Relaxed point defects in BaZnAs2O7 (P21/c)

Each is one defect in a periodic cell, named by the atoms that it adds and removes. Nearby atoms may have rearranged, and its site needn't be the most stable one. Unless it was free, the lattice is the bulk crystal's, which may come from another functional.

One interstitial Ba atom (As16Ba9O56Zn8, charge +2), loosely relaxed in r2SCAN:
89
Lattice="5.6442 -8.5562 0.0042 5.6442 8.5562 0.0042 0.0131 0 13.3703" pbc="T T T"
O 3.499 -2.991 0.14
As 7.451 5.766 0.144
O 9.169 -2.975 0.282
As 7.499 -2.731 0.265
O 1.631 -1.035 0.423
Ba 4.477 -0.589 0.62
O 7.261 -0.977 0.66
O 4.655 2.582 1.142
O 4.59 -5.657 1.347
Zn 6.641 2.959 1.547
O 6.741 5.01 1.467
Zn 6.585 -5.529 1.577
O 6.703 -3.45 1.574
O 1.928 1.297 1.819
As 1.464 -0.308 2.043
O 7.676 1.321 2.052
As 7.273 -0.284 2.285
O 5.589 7.958 2.62
O 2.757 -1.001 2.895
O 5.711 -0.508 2.874
Ba 4.506 5.561 2.95
Ba 4.453 -3.117 3.177
O 8.358 -1.065 3.274
O 6.025 3.208 3.528
O 6.082 -5.355 3.589
Ba 9.829 1.247 3.905
Ba 4.061 1.306 3.977
O 3.095 3.737 4.219
O 8.697 3.603 4.274
As 7.106 3.93 4.619
O 6.759 5.581 4.618
As 7.153 -4.587 4.656
O 6.669 -2.983 4.777
O 1.638 0.691 5.154
Zn 1.906 -1.322 5.307
Zn 7.604 -1.285 5.276
O 7.444 0.784 5.272
O 3.909 -1.406 5.413
O 9.601 -1.397 5.427
O 6.883 -5.319 6.225
O 6.768 3.313 6.224
O 4.932 -7.309 6.507
As 6.588 -7.041 6.484
O 5.011 1.232 6.474
As 6.666 1.573 6.546
As 4.745 -1.608 6.878
O 6.398 -1.287 6.909
As 4.698 6.932 6.912
O 6.366 7.183 6.933
O 4.567 -3.349 7.142
O 4.422 5.215 7.164
O 1.766 1.278 7.915
Zn 3.774 1.286 8.025
O 7.427 1.402 8.035
O 3.998 -0.822 8.167
O 9.621 -0.808 8.211
Zn 9.439 1.238 8.247
O 4.753 -5.629 8.667
As 4.27 -4.024 8.737
O 4.723 2.938 8.652
As 4.223 4.536 8.778
O 2.687 -3.75 9.156
O 8.289 -3.774 9.253
Ba 1.578 -1.329 9.503
Ba 7.261 -1.298 9.598
O 5.328 -3.262 9.832
O 5.314 5.328 9.8
O 3.118 1.02 9.92
O 8.836 1.048 10.263
Ba 6.871 -5.636 10.482
Ba 6.92 3.026 10.486
O 5.853 -8.081 10.924
O 5.81 0.625 10.944
As 4.173 0.385 11.028
As 9.896 0.282 11.334
O 9.364 -1.311 11.446
O 3.806 -1.229 11.397
Zn 4.676 -3.118 11.735
O 4.5 3.614 11.848
Zn 4.688 5.612 11.801
O 4.549 -5.122 11.924
O 6.71 5.592 12.029
O 6.629 -2.747 12.194
O 3.54 1.193 12.493
O 9.639 0.944 12.951
As 3.73 2.844 13.125
O 7.802 3.018 13.221
O 7.748 -5.283 13.253
As 9.456 2.669 13.251

One interstitial Ba atom (As16Ba9O56Zn8, charge +1, atomic moments summing to 0.8 μB), loosely relaxed in r2SCAN:
89
Lattice="5.6442 -8.5562 0.0042 5.6442 8.5562 0.0042 0.0131 0 13.3703" pbc="T T T"
O 3.526 -2.972 0.152
As 7.487 -3.016 0.218
As 1.835 -2.773 0.157
O 9.194 -2.984 0.3
O 1.67 -1.016 0.427
Ba 4.649 -0.536 0.504
O 7.333 -1.092 0.666
O 4.983 2.124 1.016
O 4.565 -5.653 1.334
Zn 6.725 2.869 1.549
O 6.787 4.988 1.472
Zn 6.542 -5.505 1.552
O 6.685 -3.443 1.661
O 1.932 1.362 1.771
As 1.5 -0.252 2.019
O 7.766 1.24 2.073
As 7.328 -0.378 2.236
O 5.622 8.002 2.594
O 2.766 -0.934 2.916
O 5.756 -0.552 2.855
Ba 4.533 5.588 2.924
Ba 4.443 -3.091 3.142
O 8.378 -1.104 3.317
O 6.061 3.217 3.524
O 6.048 -5.374 3.593
Ba 9.808 1.243 3.898
Ba 4.13 1.306 3.927
O 3.082 3.733 4.124
O 8.724 3.624 4.291
As 7.151 -4.594 4.613
As 7.13 3.943 4.621
O 6.768 5.592 4.624
O 6.657 -2.999 4.78
O 1.641 0.704 5.118
Zn 7.588 -1.288 5.249
Zn 1.914 -1.293 5.265
O 7.437 0.792 5.287
O 3.919 -1.408 5.406
O 9.596 -1.388 5.446
O 6.939 -5.321 6.198
O 6.786 3.327 6.231
O 4.937 -7.282 6.501
As 6.596 -7.032 6.455
O 5.009 1.257 6.475
As 6.666 1.588 6.556
As 4.744 -1.624 6.875
O 6.397 -1.299 6.91
As 4.702 6.951 6.924
O 6.37 7.203 6.919
O 4.546 -3.362 7.144
O 4.433 5.234 7.192
O 1.768 1.265 7.883
Zn 3.77 1.287 8.02
O 7.417 1.403 8.052
O 3.994 -0.829 8.156
O 9.628 -0.793 8.23
Zn 9.437 1.24 8.269
O 4.743 -5.631 8.683
As 4.239 -4.031 8.743
O 4.703 2.952 8.66
As 4.218 4.552 8.804
O 2.645 -3.789 9.144
O 8.283 -3.734 9.273
Ba 1.578 -1.336 9.5
Ba 7.202 -1.268 9.671
O 5.276 -3.24 9.834
O 5.319 5.317 9.83
O 3.079 1.052 9.882
O 8.8 1.026 10.289
Ba 6.883 -5.619 10.508
Ba 6.863 3.004 10.556
O 5.841 -8.067 10.858
As 4.025 0.47 11.11
O 5.683 0.651 11.106
As 9.903 0.259 11.321
O 9.403 -1.34 11.426
O 3.692 -1.181 11.385
Zn 4.629 -3.089 11.741
O 4.526 -5.114 11.892
O 4.527 3.568 11.938
Zn 4.686 5.555 11.862
O 6.729 5.605 12.051
O 6.538 -2.657 12.214
O 3.283 1.288 12.502
O 9.706 0.933 12.941
O 7.515 -4.942 13.131
As 9.47 2.655 13.224
O 7.819 2.982 13.2
As 3.756 2.896 13.32

One interstitial Zn atom (As16Ba8O56Zn9, charge +2), loosely relaxed in r2SCAN:
89
Lattice="5.6442 -8.5562 0.0042 5.6442 8.5562 0.0042 0.0131 0 13.3703" pbc="T T T"
As 1.894 -2.817 0.127
O 3.551 -3.14 0.184
As 7.535 -2.828 0.228
O 9.255 -2.896 0.309
O 1.722 -1.055 0.346
Zn 9.641 -0.807 0.446
O 7.556 -1.003 0.565
O 4.548 -5.607 1.349
O 4.599 2.875 1.334
O 6.75 5.04 1.455
Zn 6.542 -5.508 1.603
O 6.732 -3.443 1.564
Zn 6.61 2.981 1.578
As 1.293 -0.336 1.874
O 1.733 1.274 1.856
O 10.871 -0.56 1.959
O 7.573 1.292 1.987
As 7.049 -0.299 2.135
O 5.434 -0.545 2.408
Ba 4.349 -2.974 2.93
O 2.152 -1.089 3.105
Ba 4.464 5.476 3.086
O 8.122 -1.051 3.205
O 5.952 -5.33 3.57
O 5.998 3.187 3.593
Ba 3.985 1.259 3.813
Ba 9.72 1.281 3.889
O 2.962 3.693 4.192
O 8.665 3.687 4.215
As 7.026 -4.576 4.641
O 6.573 -2.962 4.718
As 7.083 3.932 4.668
O 6.617 5.545 4.77
Zn 1.832 -1.269 5.205
Zn 7.534 -1.284 5.207
O 1.653 0.789 5.197
O 7.359 0.774 5.236
O 3.853 -1.392 5.35
O 9.569 -1.364 5.384
O 6.781 -5.246 6.243
O 6.838 3.272 6.273
O 4.936 -7.29 6.504
As 6.595 -6.981 6.53
O 4.931 1.274 6.483
As 6.594 1.543 6.536
As 4.667 -1.603 6.824
O 6.322 -1.277 6.856
As 4.699 6.996 6.871
O 6.355 7.299 6.907
O 4.475 -3.33 7.139
O 4.498 5.259 7.133
O 7.378 1.327 8.019
O 1.77 1.381 7.984
O 3.952 -0.806 8.133
O 9.577 -0.788 8.171
Zn 3.778 1.261 8.184
Zn 9.406 1.281 8.168
O 4.72 -5.613 8.691
O 4.676 2.983 8.677
As 4.228 4.599 8.735
As 4.245 -4 8.758
O 2.66 -3.762 9.196
O 8.297 -3.654 9.181
Ba 1.662 -1.303 9.533
Ba 7.175 -1.242 9.501
O 5.326 -3.223 9.813
O 5.3 5.37 9.805
O 3.216 1.03 10.193
O 8.815 0.964 10.223
Ba 6.966 -5.515 10.459
Ba 6.871 2.961 10.465
O 5.923 -7.918 10.755
O 5.852 0.539 11.036
As 10.012 0.412 11.249
As 4.232 0.307 11.333
O 3.771 -1.306 11.459
Zn 4.741 -2.983 11.8
O 9.717 -1.188 11.786
Zn 4.796 5.48 11.76
O 4.575 -5.039 11.885
O 4.508 3.506 11.913
O 6.785 5.55 12.017
O 6.776 -2.868 12.109
O 3.791 1.03 12.897
O 9.753 1.084 12.882
As 3.798 -5.706 13.226
As 3.787 2.748 13.243
O 7.769 2.991 13.182
O 7.813 -5.273 13.311

One interstitial Zn atom (As16Ba8O56Zn9, charge +1, atomic moments summing to 0.8 μB), loosely relaxed in r2SCAN:
89
Lattice="5.6442 -8.5562 0.0042 5.6442 8.5562 0.0042 0.0131 0 13.3703" pbc="T T T"
As 7.622 -2.934 0.063
O 3.56 -3.078 0.206
As 1.9 -2.8 0.166
O 1.661 -1.041 0.368
O 3.993 5.732 0.404
Zn 9.687 -0.844 0.464
O 7.632 -0.992 0.566
O 4.56 -5.624 1.334
O 4.608 2.8 1.35
O 6.76 -3.471 1.467
O 6.815 5.029 1.512
Zn 6.567 -5.475 1.59
Zn 6.617 2.976 1.597
As 1.305 -0.29 1.905
O 1.781 1.313 1.864
O 10.893 -0.469 2.039
O 7.57 1.302 2.043
As 7.085 -0.318 2.095
O 5.465 -0.55 2.395
Ba 4.404 -2.968 2.876
O 2.202 -1.055 3.104
Ba 4.441 5.495 3.066
O 8.124 -1.04 3.231
O 5.95 -5.33 3.572
O 5.992 3.217 3.612
Ba 4.024 1.254 3.802
Ba 9.684 1.304 3.886
O 2.965 3.684 4.2
O 8.663 3.738 4.212
As 7.027 -4.579 4.64
O 6.58 -2.964 4.719
As 7.082 3.973 4.67
O 6.603 5.581 4.781
Zn 7.516 -1.267 5.202
Zn 1.844 -1.249 5.195
O 1.659 0.801 5.197
O 7.343 0.791 5.249
O 3.866 -1.355 5.332
O 9.548 -1.38 5.422
O 6.773 -5.245 6.244
O 6.849 3.299 6.276
O 4.931 -7.293 6.499
As 6.59 -6.98 6.53
O 4.923 1.303 6.495
As 6.586 1.573 6.544
As 4.653 -1.587 6.818
O 6.311 -1.281 6.869
As 4.701 6.992 6.894
O 6.353 7.323 6.906
O 4.422 -3.317 7.087
O 4.547 5.26 7.192
O 7.369 1.34 8.023
O 1.759 1.388 7.987
O 3.912 -0.794 8.114
O 9.591 -0.787 8.202
Zn 3.768 1.276 8.203
Zn 9.387 1.272 8.167
O 4.675 -5.606 8.649
As 4.178 -3.998 8.701
O 4.702 2.978 8.696
As 4.236 4.588 8.788
O 2.582 -3.774 9.11
O 8.282 -3.693 9.161
Ba 1.621 -1.311 9.538
Ba 7.178 -1.288 9.562
O 5.243 -3.219 9.759
O 5.269 5.348 9.897
O 8.793 0.995 10.22
O 3.178 1.06 10.202
Ba 6.897 -5.481 10.475
Ba 6.883 2.958 10.492
O 5.893 -7.911 10.731
O 5.817 0.522 10.968
As 9.984 0.39 11.227
As 4.204 0.289 11.301
O 3.696 -1.311 11.383
O 9.654 -1.205 11.696
Zn 4.663 -2.975 11.807
O 4.5 -5.056 11.864
O 4.589 3.427 11.945
Zn 4.824 5.453 11.915
O 6.594 -2.807 12.031
O 6.827 5.533 12.043
O 3.84 0.945 12.905
O 9.773 1.046 12.882
As 3.82 2.668 13.243
As 9.437 2.798 13.228
O 7.767 2.96 13.203
O 2.199 3.173 13.234

One interstitial As atom (As17Ba8O56Zn8, charge +5), loosely relaxed in r2SCAN:
89
Lattice="5.6442 -8.5562 0.0042 5.6442 8.5562 0.0042 0.0131 0 13.3703" pbc="T T T"
As 7.468 -3.463 0.124
As 1.99 -2.879 0.065
O 7.439 -0.758 0.174
As 9.291 -0.956 0.408
O 9.058 -2.823 0.463
O 2.326 -1.205 0.476
O 5.335 7.306 1.135
O 1.217 1.192 1.253
O 4.611 3.049 1.366
O 4.307 -5.474 1.504
O 6.56 -3.648 1.503
O 7.152 5.021 1.541
As 1.189 -0.433 1.576
Zn 6.584 3.109 1.711
Zn 6.276 -5.638 1.831
As 7.114 -0.16 1.802
O 7.431 1.435 2.147
O 8.757 -0.793 2.194
O 5.733 -0.727 2.495
Ba 4.315 -2.937 3.053
O 1.709 -0.863 3.098
Ba 4.501 5.509 3.243
O 5.876 -5.283 3.715
O 5.996 3.274 3.709
Ba 4.146 1.223 3.924
Ba 9.658 1.331 3.999
O 2.955 3.569 4.016
O 8.687 3.711 4.317
As 7.113 -4.553 4.632
O 6.847 -2.886 4.561
As 7.117 3.979 4.783
O 6.683 5.6 4.863
Zn 1.792 -1.157 5.247
O 7.349 0.702 5.314
O 1.745 0.885 5.263
O 3.833 -1.359 5.36
O 9.5 -1.301 5.363
Zn 7.487 -1.311 5.524
O 6.9 -5.135 6.266
O 6.879 3.259 6.361
O 4.974 -7.158 6.536
O 4.959 1.256 6.535
As 6.635 -6.876 6.557
As 6.617 1.535 6.611
As 4.562 -1.581 6.884
As 4.659 7.044 6.854
O 6.297 7.388 6.904
O 6.232 -1.363 7.002
O 4.423 5.312 7.085
O 4.318 -3.311 7.164
O 1.758 1.475 8.04
O 3.83 -0.749 8.147
O 9.516 -0.736 8.134
O 7.4 1.303 8.09
Zn 3.778 1.326 8.195
Zn 9.43 1.277 8.218
O 4.72 3.034 8.643
As 4.23 4.634 8.7
O 4.571 -5.578 8.788
As 4.144 -3.95 8.791
O 8.325 -3.646 9.238
O 2.623 -3.624 9.358
Ba 1.58 -1.167 9.541
Ba 7.273 -1.225 9.588
O 5.322 5.468 9.708
O 5.318 -3.22 9.799
O 3.229 1.135 10.22
Ba 6.899 -5.549 10.313
O 8.888 0.882 10.428
Ba 6.908 2.931 10.389
O 5.857 0.542 11.047
O 6 -7.964 11.205
As 4.236 0.387 11.334
O 3.716 -1.202 11.543
Zn 4.813 -2.756 11.622
As 10.054 0.757 11.617
Zn 4.867 5.622 11.592
O 4.63 3.674 11.902
O 4.507 -5.828 11.969
O 6.748 -3.067 12.05
O 6.791 5.629 12.026
O 9.709 -1.184 12.053
O 3.863 1.162 12.92
O 3.623 -3.556 13.107
As 3.99 2.852 13.208
O 7.593 2.908 13.18
O 2.302 3.39 13.234
O 9.612 0.792 13.37
As 9.239 3.099 13.376

One interstitial As atom (As17Ba8O56Zn8, charge +3), loosely relaxed in r2SCAN:
89
Lattice="5.6442 -8.5562 0.0042 5.6442 8.5562 0.0042 0.0131 0 13.3703" pbc="T T T"
As 7.479 -2.57 0.126
O 3.592 -3.064 0.203
As 7.553 5.631 0.167
O 9.045 -3.155 0.261
O 1.623 -1.175 0.51
O 7.362 -0.885 0.515
O 4.508 2.844 1.331
O 4.734 -5.449 1.394
O 6.499 -3.305 1.399
O 1.553 1.108 1.536
O 6.793 4.987 1.539
As 6.555 -5.173 1.74
Zn 6.554 2.989 1.682
O 7.565 1.361 2.024
As 1.257 -0.463 2.102
As 7.039 -0.233 2.141
O 5.423 -0.425 2.477
O 5.331 7.885 2.559
Ba 4.249 -2.783 3.02
Ba 4.393 5.515 2.979
O 8.066 -1.037 3.209
O 2.409 -0.906 3.23
O 5.91 -5.109 3.502
O 5.941 3.237 3.674
Ba 9.666 1.246 3.908
Ba 4.049 1.311 3.945
O 8.647 3.707 4.149
O 2.885 3.737 4.224
As 6.998 -4.446 4.729
As 7.092 3.994 4.672
O 6.667 5.619 4.705
O 6.52 -2.855 4.76
Zn 1.86 -1.213 5.241
O 1.602 0.893 5.161
Zn 7.505 -1.19 5.272
O 7.388 0.832 5.323
O 9.511 -1.382 5.438
O 3.884 -1.233 5.415
O 6.582 -5.19 6.226
O 6.919 3.356 6.306
O 4.892 -7.289 6.529
As 6.539 -6.957 6.524
O 4.993 1.359 6.556
As 6.654 1.639 6.618
As 4.671 -1.491 6.894
As 4.708 7.01 6.887
O 6.362 7.365 6.877
O 6.335 -1.236 6.955
O 4.381 -3.217 7.129
O 4.606 5.275 7.185
O 1.751 1.461 7.963
O 7.441 1.406 8.103
O 9.664 -0.767 8.229
O 3.916 -0.706 8.186
Zn 3.789 1.334 8.216
Zn 9.448 1.293 8.24
O 4.668 -5.525 8.624
As 4.205 -3.912 8.735
O 4.727 3 8.743
As 4.274 4.617 8.782
O 8.31 -3.666 9.118
O 2.641 -3.68 9.245
Ba 1.577 -1.285 9.517
Ba 7.338 -1.239 9.58
O 5.323 -3.164 9.77
O 5.289 5.387 9.892
O 3.178 1.068 10.227
Ba 6.877 -5.484 10.258
O 9.163 1.094 10.392
Ba 6.953 2.975 10.499
O 5.876 0.523 10.946
As 4.268 0.267 11.239
O 3.711 -1.31 11.394
O 0.472 0.508 11.421
As 10.055 0.328 11.588
O 9.562 -1.264 11.7
Zn 4.728 -2.952 11.769
O 4.724 -5.004 11.95
Zn 4.77 5.52 11.89
O 6.736 -2.768 12.021
O 4.711 3.49 11.963
O 6.778 5.529 12.063
Zn 1.657 0.83 12.942
O 3.86 0.927 12.861
O 2.167 2.847 12.875
O 9.788 1.123 13.139
As 3.914 -5.685 13.247
As 3.844 2.714 13.165
O 7.902 3.119 13.265

One interstitial As atom (As17Ba8O56Zn8, charge +4, atomic moments summing to 0.9 μB), loosely relaxed in r2SCAN:
89
Lattice="5.6442 -8.5562 0.0042 5.6442 8.5562 0.0042 0.0131 0 13.3703" pbc="T T T"
As 7.464 -3.54 0.087
As 1.973 -2.841 0.105
O 7.377 -0.771 0.247
O 9.062 -2.877 0.267
As 9.178 -0.91 0.344
O 2.235 -1.143 0.482
O 4.58 3.045 1.338
O 4.437 -5.54 1.417
O 6.667 -3.699 1.535
O 6.992 5.079 1.536
O 1.851 1.284 1.731
Zn 6.574 3.082 1.688
Zn 6.386 -5.716 1.851
As 1.491 -0.36 1.883
As 7.01 -0.219 1.922
O 5.469 7.9 1.937
O 7.448 1.389 2.076
O 5.48 -0.62 2.384
O 8.38 -1.021 2.585
Ba 4.354 -2.967 3.034
Ba 4.502 5.539 3.135
O 2.348 -0.969 3.194
O 5.893 -5.32 3.72
O 5.977 3.26 3.657
Ba 9.668 1.229 3.896
Ba 4.068 1.262 3.872
O 2.965 3.669 4.128
O 8.67 3.661 4.234
O 6.7 -2.898 4.642
As 7.074 -4.547 4.67
As 7.11 3.96 4.717
O 6.678 5.582 4.816
Zn 1.869 -1.207 5.224
O 1.689 0.86 5.214
O 7.332 0.688 5.26
O 3.892 -1.352 5.397
O 9.511 -1.344 5.36
Zn 7.502 -1.317 5.455
O 6.85 -5.17 6.292
O 6.873 3.247 6.302
O 4.941 -7.208 6.498
As 6.602 -6.918 6.528
O 4.948 1.255 6.518
As 6.608 1.525 6.557
As 4.687 7.026 6.839
As 4.625 -1.572 6.904
O 6.33 7.366 6.872
O 6.293 -1.336 7.008
O 4.492 5.291 7.102
O 4.38 -3.305 7.169
O 7.391 1.305 8.039
O 1.745 1.415 8.003
O 9.553 -0.763 8.131
O 3.892 -0.762 8.188
Zn 3.774 1.31 8.178
Zn 9.407 1.273 8.16
O 4.59 -5.584 8.729
O 4.691 3.032 8.665
As 4.228 4.642 8.71
As 4.148 -3.962 8.776
O 8.304 -3.625 9.183
O 2.604 -3.645 9.291
Ba 1.574 -1.179 9.534
Ba 7.248 -1.228 9.553
O 5.284 -3.229 9.823
O 5.287 5.462 9.766
O 3.21 1.122 10.208
Ba 6.902 -5.535 10.254
O 8.846 0.921 10.287
Ba 6.884 2.957 10.391
O 5.85 0.541 10.989
O 5.957 -7.899 11.114
As 4.234 0.363 11.303
O 3.71 -1.223 11.497
As 10.003 0.816 11.484
Zn 4.731 -2.837 11.667
Zn 4.83 5.625 11.667
O 4.423 -5.703 11.82
O 4.622 3.637 11.89
O 9.662 -1.069 11.984
O 6.681 -3.105 12.06
O 6.759 5.689 12.06
O 3.897 1.115 12.896
O 2.262 3.314 13.143
O 3.593 -3.521 13.206
O 9.45 0.986 13.183
As 3.961 2.807 13.186
O 7.578 2.991 13.205
As 9.248 2.971 13.344

One interstitial As atom (As17Ba8O56Zn8, charge +2, atomic moments summing to 0.8 μB), loosely relaxed in r2SCAN:
89
Lattice="5.6442 -8.5562 0.0042 5.6442 8.5562 0.0042 0.0131 0 13.3703" pbc="T T T"
As 3.798 -5.523 0.007
As 7.479 -2.603 0.124
O 9.078 -3.135 0.184
As 7.498 5.43 0.154
O 3.563 -3.099 0.287
O 1.661 -1.208 0.528
O 7.388 -0.897 0.475
O 5.279 -5.765 1.253
O 4.497 2.864 1.299
O 6.616 -3.352 1.413
Zn 6.507 3.026 1.648
O 6.68 5.064 1.603
O 1.749 1.058 1.655
As 6.865 -5.33 1.795
O 7.55 1.4 1.948
As 1.353 -0.549 2.119
As 7.055 -0.207 2.075
O 5.443 -0.422 2.418
O 5.419 7.898 2.607
Ba 4.405 -2.843 3.006
Ba 4.352 5.551 2.96
O 8.086 -0.976 3.17
O 2.482 -1.023 3.262
O 6.013 -5.211 3.619
O 5.922 3.22 3.638
Ba 9.71 1.287 3.849
Ba 4.042 1.287 3.918
O 8.62 3.743 4.086
O 2.999 3.738 4.359
As 7.062 3.998 4.629
O 6.596 5.608 4.738
As 7.074 -4.492 4.789
O 6.616 -2.885 4.782
Zn 1.88 -1.254 5.25
Zn 7.536 -1.178 5.234
O 1.668 0.859 5.23
O 7.389 0.839 5.275
O 9.539 -1.373 5.406
O 3.914 -1.252 5.411
O 6.71 -5.203 6.328
O 6.912 3.343 6.261
O 4.912 -7.272 6.51
O 4.99 1.336 6.545
As 6.565 -6.964 6.559
As 6.652 1.627 6.582
As 4.7 -1.482 6.892
O 6.361 -1.207 6.943
As 4.704 6.988 6.868
O 6.36 7.324 6.897
O 4.441 -3.213 7.124
O 4.529 5.259 7.179
O 1.718 1.399 8.031
O 7.443 1.411 8.065
O 9.641 -0.778 8.192
O 3.923 -0.719 8.188
Zn 3.767 1.321 8.217
Zn 9.459 1.293 8.223
O 4.67 -5.502 8.615
As 4.203 -3.892 8.726
O 4.716 2.988 8.716
As 4.242 4.598 8.785
O 8.288 -3.699 9.178
O 2.623 -3.646 9.19
Ba 1.536 -1.262 9.564
Ba 7.344 -1.239 9.59
O 5.306 -3.148 9.781
O 5.273 5.378 9.876
O 3.148 1.055 10.228
Ba 6.798 -5.471 10.349
O 9.162 1.117 10.276
Ba 6.958 3.006 10.473
O 5.857 0.551 10.948
As 4.252 0.275 11.243
O 3.717 -1.307 11.418
O 6.015 -7.941 11.548
O 9.514 -1.188 11.628
As 9.943 0.435 11.604
Zn 4.694 -2.969 11.794
O 4.503 -4.972 11.916
O 4.587 3.494 11.875
Zn 4.727 5.588 11.878
O 6.707 -2.791 12.024
O 6.714 5.66 12.049
O 3.816 0.955 12.845
Zn 1.651 0.718 13.022
O 9.363 1.229 13.03
O 2.102 2.865 13.025
As 3.813 2.743 13.148
O 7.612 3.479 13.188

O in place of one Ba atom (As16Ba7O57Zn8, charge -2), loosely relaxed in r2SCAN:
88
Lattice="5.6442 -8.5562 0.0042 5.6442 8.5562 0.0042 0.0131 0 13.3703" pbc="T T T"
O 3.545 -3.057 0.156
O 9.156 -2.991 0.208
As 7.496 -2.679 0.188
As 1.911 -2.627 0.197
O 7.251 -0.966 0.463
O 1.941 -0.914 0.545
O 4.597 -5.533 1.204
O 4.56 2.928 1.335
O 6.77 -3.502 1.465
O 6.783 5.136 1.485
Zn 6.554 -5.563 1.577
Zn 6.597 3.066 1.564
O 5.309 7.952 1.674
O 7.478 1.348 1.848
O 1.888 1.335 1.999
As 1.356 -0.248 2.126
As 7.051 -0.237 2.087
O 5.452 -0.5 2.514
Ba 4.442 -3.003 2.871
Ba 4.432 5.68 2.978
O 8.08 -1.101 3.097
O 2.403 -1.077 3.175
O 11.138 -0.224 3.217
O 6.019 -5.254 3.513
O 6.015 3.276 3.543
Ba 4.073 1.308 3.839
O 3.027 3.783 4.262
O 8.688 3.902 4.278
As 7.054 -4.541 4.62
As 7.089 4.014 4.635
O 6.59 -2.928 4.781
O 6.499 5.592 4.805
Zn 7.534 -1.191 5.088
O 7.122 0.757 5.124
Zn 1.821 -1.27 5.166
O 1.783 0.778 5.301
O 3.862 -1.35 5.398
O 9.471 -1.511 5.468
O 6.75 -5.252 6.214
O 6.788 3.279 6.219
As 6.577 -6.982 6.526
As 6.559 1.554 6.489
O 4.957 -7.384 6.581
O 4.882 1.321 6.562
As 4.656 -1.547 6.868
O 6.31 -1.256 6.925
As 4.681 6.95 6.895
O 6.343 7.245 6.935
O 4.428 -3.281 7.167
O 4.527 5.208 7.248
O 7.405 1.332 7.94
O 1.739 1.442 8.019
O 3.896 -0.778 8.178
O 9.603 -0.837 8.228
Zn 3.729 1.293 8.223
Zn 9.411 1.253 8.177
O 4.665 -5.571 8.669
As 4.204 -3.961 8.767
O 4.698 2.95 8.784
As 4.24 4.566 8.843
O 2.621 -3.711 9.222
O 8.29 -3.737 9.257
Ba 7.24 -1.29 9.538
Ba 1.567 -1.263 9.573
O 5.298 -3.206 9.819
O 5.312 5.326 9.912
O 8.793 1.042 10.193
O 3.13 1.054 10.271
Ba 6.854 -5.557 10.515
Ba 6.885 2.995 10.531
O 5.817 0.545 10.815
O 5.802 -7.999 10.898
As 4.242 0.309 11.306
As 9.847 0.319 11.305
O 3.78 -1.303 11.408
O 9.387 -1.293 11.418
O 4.44 -5.062 11.79
Zn 4.714 -3.012 11.84
O 4.554 3.515 11.939
Zn 4.712 5.581 11.916
O 6.723 -2.911 12.072
O 6.716 5.783 12.115
O 4.074 0.996 12.913
O 9.554 1.029 12.875
As 3.794 2.72 13.228
As 9.394 2.772 13.175
O 2.129 2.964 13.171
O 7.733 3.076 13.159

O in place of one Ba atom (As16Ba7O57Zn8, charge -4), loosely relaxed in r2SCAN:
88
Lattice="5.6442 -8.5562 0.0042 5.6442 8.5562 0.0042 0.0131 0 13.3703" pbc="T T T"
O 3.586 -3.061 0.111
O 9.153 -2.986 0.131
As 1.928 -2.733 0.144
As 7.496 -2.664 0.135
O 1.852 -0.992 0.396
O 7.278 -0.954 0.421
O 4.671 -5.552 1.148
O 6.793 -3.498 1.414
O 4.428 2.948 1.407
O 6.82 5.071 1.448
Zn 6.604 -5.587 1.492
O 7.385 1.358 1.731
O 1.979 1.343 1.841
As 1.457 -0.253 1.979
As 7.045 -0.234 2.056
O 5.493 8.038 2.211
Zn 7.093 3.183 2.331
O 5.448 -0.52 2.451
Ba 4.403 5.643 2.789
Ba 4.417 -3.022 2.861
O 8.086 -1.094 3.056
O 2.596 -0.905 3.051
O 6.096 -5.325 3.446
O 8.687 3.422 3.414
Ba 4.204 1.367 3.868
O 5.905 3.483 3.872
O 6.337 6.086 4.341
O 3.055 3.802 4.369
O 2.774 -4.175 4.531
As 7.059 -4.576 4.587
O 6.555 -2.97 4.674
Zn 1.854 -1.137 5.004
Zn 7.506 -1.288 5.078
O 6.952 0.564 5.08
As 6.656 4.502 5.132
O 1.827 0.855 5.276
O 3.858 -1.351 5.383
O 9.428 -1.471 5.545
O 6.621 -5.245 6.182
As 6.582 -6.975 6.516
O 4.994 -7.493 6.594
O 4.969 1.271 6.63
As 6.687 1.363 6.561
O 7.399 2.858 6.645
As 4.597 -1.652 6.861
As 4.733 6.956 6.906
O 6.408 7.17 6.911
O 6.258 -1.568 6.953
O 4.191 -3.364 7.144
O 4.532 5.185 7.231
O 7.443 0.663 7.939
O 1.78 1.477 7.99
Zn 9.34 1.185 8.149
O 3.862 -0.841 8.165
Zn 3.775 1.23 8.198
O 9.765 -0.908 8.333
O 4.629 -5.663 8.631
As 4.16 -4.055 8.748
O 4.69 2.91 8.804
As 4.265 4.531 8.815
O 8.316 -3.774 9.237
O 2.64 -3.783 9.374
Ba 7.253 -1.376 9.548
Ba 1.568 -1.327 9.541
O 5.322 -3.291 9.72
O 5.334 5.268 9.901
O 8.798 1.024 10.237
O 3.152 0.999 10.251
Ba 6.897 -5.617 10.451
Ba 6.86 2.92 10.566
O 5.842 -8.038 10.811
O 5.829 0.484 10.844
As 4.247 0.268 11.314
As 9.902 0.28 11.275
O 3.798 -1.352 11.364
O 9.455 -1.334 11.392
O 4.615 -5.098 11.757
Zn 4.727 -3.063 11.774
Zn 4.74 5.508 11.89
O 6.726 -2.885 12.017
O 4.584 3.454 11.972
O 6.744 5.664 12.055
O 4.046 0.95 12.918
O 9.716 0.982 12.864
O 7.865 3.05 13.039
As 9.495 2.736 13.11
O 2.127 2.969 13.064
As 3.786 2.692 13.271
